Relaxed structures: Fm-3m PaN(100) on P63/mmc Hf(10-10)

4 cells of PaN(100) on 3 of Hf(10-10), with [001] along [0001]; the film is strained by +1.8% and −3.3% in the plane and +1.0% along its normal. The learned potential PET-MAD placed the film on the substrate, for up to three pairs of terminations. DFT then relaxed up to 6 Å on each side of the interface, with the rest of the substrate held and the rest of the film rigid, and the same atoms of each slab alone.

The interface (30 Hf, 20 N and 20 Pa atoms), relaxed in r2SCAN+rVV10:
70
Lattice="0 5.022 0 -9.5482 0 0 0 0 38.4" pbc="T T F"
Hf -6.383 3.772 7.142
Hf -3.2 3.772 7.142
Hf -0.017 3.772 7.142
Hf -7.972 1.257 8.033
Hf -4.789 1.257 8.033
Hf -1.607 1.257 8.033
Hf -7.966 3.771 9.812
Hf -4.784 3.771 9.812
Hf -1.601 3.771 9.812
Hf -6.374 1.257 10.757
Hf -3.191 1.257 10.757
Hf -0.008 1.257 10.757
Hf -6.365 3.767 12.584
Hf -3.183 3.767 12.584
Hf 0 3.767 12.584
Hf -7.957 1.256 13.502
Hf -4.774 1.256 13.502
Hf -1.591 1.256 13.502
Hf -1.589 3.761 15.349
Hf -7.915 3.762 15.392
Hf -4.812 3.762 15.391
Hf -9.509 1.25 16.143
Hf -3.217 1.25 16.143
Hf -6.363 1.248 16.553
Hf -9.489 3.758 17.996
Hf -3.235 3.758 17.995
Hf -1.588 1.256 18.488
Hf -6.361 3.75 18.964
Hf -8.292 1.24 19.119
Hf -4.431 1.24 19.119
N -8.745 1.236 21.342
N -3.975 1.236 21.342
Pa -8.797 3.746 21.284
N -6.36 3.749 21.291
Pa -3.923 3.746 21.284
Pa -6.36 1.235 21.385
Pa -1.586 1.231 21.378
N -1.586 3.742 21.615
Pa -8.743 1.233 23.825
N -6.359 1.233 23.828
Pa -3.976 1.233 23.825
N -1.585 1.233 23.832
N -8.745 3.745 23.808
Pa -6.36 3.744 23.799
N -3.974 3.744 23.807
Pa -1.586 3.743 23.888
N -8.748 1.233 26.314
Pa -6.36 1.233 26.314
N -3.973 1.233 26.314
Pa -1.586 1.233 26.314
Pa -8.748 3.744 26.314
N -6.36 3.744 26.314
Pa -3.973 3.744 26.314
N -1.586 3.744 26.314
Pa -8.749 1.231 28.783
Pa -3.974 1.231 28.783
Pa -6.361 3.742 28.783
Pa -1.587 3.742 28.783
N -6.367 1.238 28.883
N -1.593 1.238 28.883
N -8.754 3.749 28.883
N -3.98 3.749 28.883
Pa -6.365 1.234 31.195
Pa -1.591 1.234 31.195
Pa -8.752 3.745 31.195
Pa -3.978 3.745 31.195
N -8.769 1.241 31.255
N -3.995 1.241 31.255
N -6.382 3.752 31.255
N -1.608 3.752 31.255

The strained slab of Fm-3m PaN(100) alone (20 N and 20 Pa atoms), relaxed in r2SCAN+rVV10:
40
Lattice="0 5.022 0 -9.5482 0 0 0 0 23.04" pbc="T T F"
N -8.745 1.209 6.512
N -3.971 1.209 6.512
N -6.358 3.72 6.512
N -1.584 3.72 6.512
Pa -6.356 1.21 6.614
Pa -1.582 1.21 6.614
Pa -8.743 3.721 6.614
Pa -3.969 3.721 6.614
Pa -8.741 1.209 9.038
N -6.355 1.209 9.025
Pa -3.967 1.209 9.038
N -1.581 1.209 9.025
N -8.742 3.72 9.025
Pa -6.354 3.72 9.038
N -3.968 3.72 9.025
Pa -1.58 3.72 9.038
N -8.74 1.208 11.517
Pa -6.353 1.208 11.517
N -3.966 1.208 11.517
Pa -1.579 1.208 11.517
Pa -8.74 3.719 11.517
N -6.353 3.719 11.517
Pa -3.966 3.719 11.517
N -1.579 3.719 11.517
Pa -8.741 1.206 13.986
Pa -3.967 1.206 13.986
Pa -6.354 3.717 13.986
Pa -1.58 3.717 13.986
N -6.36 1.212 14.085
N -1.586 1.212 14.085
N -8.747 3.723 14.085
N -3.973 3.723 14.085
Pa -6.358 1.209 16.398
Pa -1.584 1.209 16.398
Pa -8.745 3.72 16.398
Pa -3.971 3.72 16.398
N -8.762 1.216 16.458
N -3.988 1.216 16.458
N -6.375 3.727 16.458
N -1.601 3.727 16.458
